Relaxed structures: Im-3m Cr(100) on P-3m1 Ni2In3(10-10)

8 cells of Cr(100) on 3 of Ni2In3(10-10), with [012] along [1-21-3]; the film is strained by +3.9% and −4.5% in the plane and +0.3% along its normal. The learned potential PET-MAD placed the film on the substrate, for up to three pairs of terminations. DFT then relaxed up to 6 Å on each side of the interface, with the rest of the substrate held and the rest of the film rigid, and the same atoms of each slab alone.

The interface (Cr64In36Ni24), relaxed in r2SCAN+rVV10:
124
Lattice="4.3771 5.2639 0 -8.7541 5.2639 0 0 0 40.32" pbc="T T F"
In -6.562 4.986 7.085
In -2.185 4.986 7.085
In 2.192 4.986 7.085
In -0.002 1.887 8.242
In -4.379 7.151 8.242
In -0.002 7.151 8.242
Ni -4.374 4.534 8.364
Ni 0.003 4.534 8.364
Ni -4.374 9.798 8.364
Ni -6.565 5.997 9.626
Ni -2.188 5.996 9.626
Ni 2.189 5.997 9.626
In -2.188 3.366 9.681
In 2.189 3.366 9.681
In -2.188 8.63 9.681
In 0.001 0.034 10.879
In -4.377 5.298 10.879
In 0 5.298 10.879
In -2.19 1.847 12.169
Ni -6.564 4.503 12.161
Ni -2.187 4.503 12.161
Ni 2.19 4.503 12.161
In -6.567 7.111 12.169
In -2.19 7.111 12.169
Ni 0 0.744 13.406
In -4.377 3.402 13.406
In 0 3.402 13.406
Ni -4.377 6.008 13.406
Ni 0 6.008 13.406
In -4.377 8.666 13.406
In -6.566 5.264 14.67
In -2.188 5.264 14.67
In 2.188 5.264 14.67
In 0 1.862 15.933
Ni -4.377 4.52 15.933
Ni 0 4.52 15.933
In -4.377 7.126 15.933
In 0 7.126 15.933
Ni -4.377 9.784 15.933
In -2.159 3.408 17.088
Ni -2.199 5.984 17.105
In 2.168 3.413 17.24
Ni 2.151 6.025 17.202
Ni -6.513 5.966 17.256
In -2.196 8.565 17.287
In -0.026 0.112 18.435
In -4.214 5.14 18.491
In -0.185 5.402 18.563
Ni -6.534 4.596 19.472
In -2.531 1.973 19.574
Ni 2.215 4.569 19.73
In -6.099 7.183 19.814
In 0.16 3.125 20.415
In -3.23 6.411 20.912
In -0.616 8.137 20.852
In -4.291 9.423 21.029
Ni 0.426 5.553 21.297
Ni -2.224 3.949 21.453
Ni -1.2 1.281 21.558
Ni -6.01 5.276 21.592
Cr 2.291 4.631 22.801
Cr -3.103 2.052 22.891
Cr -1.415 5.975 22.915
Cr -7.914 6.104 22.885
Cr -5.264 7.298 22.854
Cr -2.476 8.613 22.924
Cr -0.354 3.369 23.001
Cr -4.118 4.662 22.969
Cr -1.163 1.369 24.311
Cr -6.062 5.34 24.347
Cr 0.487 5.346 24.324
Cr -3.341 6.654 24.345
Cr -4.432 9.293 24.283
Cr 1.593 2.711 24.363
Cr -2.242 4.018 24.358
Cr -0.6 7.968 24.366
Cr -3.061 2.042 25.829
Cr -0.33 3.361 25.848
Cr -4.158 4.681 25.848
Cr 2.408 4.679 25.808
Cr -7.989 5.996 25.818
Cr -1.422 5.993 25.839
Cr -5.247 7.318 25.824
Cr -2.522 8.631 25.83
Cr -1.148 1.386 27.296
Cr 1.59 2.705 27.311
Cr -2.243 4.019 27.307
Cr -6.074 5.339 27.301
Cr 0.496 5.335 27.299
Cr -3.337 6.656 27.308
Cr -0.602 7.968 27.31
Cr -4.432 9.288 27.292
Cr -3.063 2.046 28.786
Cr -0.327 3.362 28.786
Cr -4.157 4.678 28.786
Cr 2.409 4.678 28.786
Cr -7.987 5.994 28.786
Cr -1.421 5.994 28.786
Cr -5.251 7.31 28.786
Cr -2.515 8.626 28.786
Cr -1.148 1.388 30.266
Cr 1.588 2.704 30.266
Cr -2.242 4.02 30.266
Cr -6.072 5.336 30.266
Cr 0.494 5.336 30.266
Cr -3.336 6.652 30.266
Cr -0.601 7.968 30.266
Cr -4.431 9.284 30.266
Cr -3.063 2.046 31.746
Cr -0.327 3.362 31.746
Cr -4.157 4.678 31.746
Cr 2.409 4.678 31.746
Cr -7.987 5.994 31.746
Cr -1.421 5.994 31.746
Cr -5.251 7.31 31.746
Cr -2.515 8.626 31.746
Cr -1.148 1.388 33.227
Cr 1.588 2.704 33.227
Cr -2.242 4.02 33.227
Cr -6.072 5.336 33.227
Cr 0.494 5.336 33.227
Cr -3.336 6.652 33.227
Cr -0.601 7.968 33.227
Cr -4.431 9.284 33.227

The strained slab of Im-3m Cr(100) alone (Cr64), relaxed in r2SCAN+rVV10:
64
Lattice="4.3771 5.2639 0 -8.7541 5.2639 0 0 0 24" pbc="T T F"
Cr -3.059 2.047 6.809
Cr -0.324 3.363 6.809
Cr -4.154 4.679 6.809
Cr 2.412 4.679 6.809
Cr -7.984 5.995 6.809
Cr -1.418 5.995 6.809
Cr -5.248 7.311 6.809
Cr -2.512 8.627 6.809
Cr -1.144 1.389 8.284
Cr 1.591 2.705 8.284
Cr -2.239 4.021 8.284
Cr -6.068 5.337 8.284
Cr 0.497 5.337 8.284
Cr -3.333 6.653 8.284
Cr -0.597 7.969 8.284
Cr -4.427 9.285 8.284
Cr -3.059 2.047 9.778
Cr -0.324 3.363 9.778
Cr -4.154 4.679 9.778
Cr 2.412 4.679 9.778
Cr -7.984 5.995 9.778
Cr -1.418 5.995 9.778
Cr -5.248 7.311 9.778
Cr -2.512 8.627 9.778
Cr -1.144 1.389 11.259
Cr 1.591 2.705 11.259
Cr -2.239 4.021 11.259
Cr -6.068 5.337 11.259
Cr 0.497 5.337 11.259
Cr -3.333 6.653 11.259
Cr -0.597 7.969 11.259
Cr -4.427 9.285 11.259
Cr -3.059 2.047 12.74
Cr -0.324 3.363 12.74
Cr -4.154 4.679 12.74
Cr 2.412 4.679 12.74
Cr -7.984 5.995 12.74
Cr -1.418 5.995 12.74
Cr -5.248 7.311 12.74
Cr -2.512 8.627 12.74
Cr -1.144 1.389 14.22
Cr 1.591 2.705 14.22
Cr -2.239 4.021 14.22
Cr -6.068 5.337 14.22
Cr 0.497 5.337 14.22
Cr -3.333 6.653 14.22
Cr -0.597 7.969 14.22
Cr -4.427 9.285 14.22
Cr -3.059 2.047 15.701
Cr -0.324 3.363 15.701
Cr -4.154 4.679 15.701
Cr 2.412 4.679 15.701
Cr -7.984 5.995 15.701
Cr -1.418 5.995 15.701
Cr -5.248 7.311 15.701
Cr -2.512 8.627 15.701
Cr -1.144 1.389 17.181
Cr 1.591 2.705 17.181
Cr -2.239 4.021 17.181
Cr -6.068 5.337 17.181
Cr 0.497 5.337 17.181
Cr -3.333 6.653 17.181
Cr -0.597 7.969 17.181
Cr -4.427 9.285 17.181

The interface (Cr64In36Ni24), relaxed in r2SCAN+rVV10:
124
Lattice="4.3771 5.2639 0 -8.7541 5.2639 0 0 0 40.32" pbc="T T F"
In -2.189 1.73 7.172
In -6.566 6.994 7.172
In -2.189 6.995 7.172
Ni -6.563 4.425 7.415
Ni -2.186 4.425 7.415
Ni 2.191 4.425 7.415
In -4.376 3.392 8.283
In 0.001 3.393 8.283
In -4.376 8.656 8.283
Ni -0.002 0.707 8.402
Ni -4.379 5.971 8.402
Ni -0.002 5.971 8.402
In -6.565 5.263 9.758
In -2.188 5.263 9.758
In 2.189 5.263 9.758
In -0.001 1.867 10.904
In -4.378 7.131 10.904
In -0.001 7.131 10.904
Ni -4.375 4.497 10.984
Ni 0.002 4.497 10.984
Ni -4.375 9.76 10.984
In -2.188 3.402 12.225
In 2.188 3.402 12.225
Ni -6.566 6.008 12.225
Ni -2.188 6.008 12.225
Ni 2.188 6.008 12.225
In -2.189 8.666 12.225
In 0 0 13.489
In -4.377 5.264 13.489
In 0 5.264 13.489
In -2.188 1.862 14.752
Ni -6.566 4.52 14.752
Ni -2.188 4.52 14.752
Ni 2.188 4.52 14.752
In -6.566 7.126 14.752
In -2.188 7.126 14.752
In -4.377 3.447 15.847
In -0.011 3.446 15.933
Ni 0.042 0.749 16.002
Ni -0.001 6.018 16.015
In -4.389 8.649 16.011
Ni -4.365 6.027 16.057
In 2.203 5.157 17.277
In -6.661 5.037 17.408
In -2.091 5.332 17.441
Ni -4.343 4.609 18.239
In 0.045 1.96 18.347
In 0.386 7.361 18.281
In -4.752 7.099 18.55
Ni -4.495 9.677 18.601
Ni 0.086 4.712 18.718
Ni 2.416 6.132 19.68
In -1.505 3.315 20.411
In 1.89 3.747 20.399
In -4.823 4.443 20.723
In -8.435 5.631 20.844
In -3.275 8.035 20.808
In 0.244 6.592 20.933
Ni -2.251 5.592 21.279
Ni -5.95 6.794 21.29
Cr 2.478 6.171 22.665
Cr 0.89 2.255 22.785
Cr -3.02 3.546 22.777
Cr -0.362 4.755 22.8
Cr -6.764 4.863 22.824
Cr -4.105 6.179 22.832
Cr -1.42 7.482 22.837
Cr -5.226 8.786 22.776
Cr 0.006 0.25 24.183
Cr -1.102 2.855 24.223
Cr 1.641 4.202 24.226
Cr -2.198 5.506 24.219
Cr -6.013 6.828 24.225
Cr 0.543 6.81 24.185
Cr -3.289 8.15 24.245
Cr -4.917 4.19 24.253
Cr 0.82 2.219 25.718
Cr -3.01 3.528 25.722
Cr -0.276 4.847 25.717
Cr -6.839 4.854 25.73
Cr -4.102 6.17 25.732
Cr 2.462 6.167 25.7
Cr -1.366 7.481 25.728
Cr -5.198 8.808 25.721
Cr -0.002 0.249 27.189
Cr -1.095 2.876 27.198
Cr -4.923 4.194 27.205
Cr 1.641 4.196 27.199
Cr -2.187 5.509 27.193
Cr -6.019 6.829 27.194
Cr 0.549 6.824 27.189
Cr -3.284 8.144 27.203
Cr 0.821 2.222 28.68
Cr -3.009 3.538 28.68
Cr -6.839 4.854 28.68
Cr -0.273 4.854 28.68
Cr -4.104 6.17 28.68
Cr 2.462 6.17 28.68
Cr -1.368 7.486 28.68
Cr -5.198 8.802 28.68
Cr 0 0.248 30.16
Cr -1.094 2.88 30.16
Cr -4.924 4.196 30.16
Cr 1.642 4.196 30.16
Cr -2.188 5.512 30.16
Cr -6.018 6.828 30.16
Cr 0.547 6.828 30.16
Cr -3.283 8.144 30.16
Cr 0.821 2.222 31.64
Cr -3.009 3.538 31.64
Cr -6.839 4.854 31.64
Cr -0.273 4.854 31.64
Cr -4.104 6.17 31.64
Cr 2.462 6.17 31.64
Cr -1.368 7.486 31.64
Cr -5.198 8.802 31.64
Cr 0 0.248 33.12
Cr -1.094 2.88 33.12
Cr -4.924 4.196 33.12
Cr 1.642 4.196 33.12
Cr -2.188 5.512 33.12
Cr -6.018 6.828 33.12
Cr 0.547 6.828 33.12
Cr -3.283 8.144 33.12
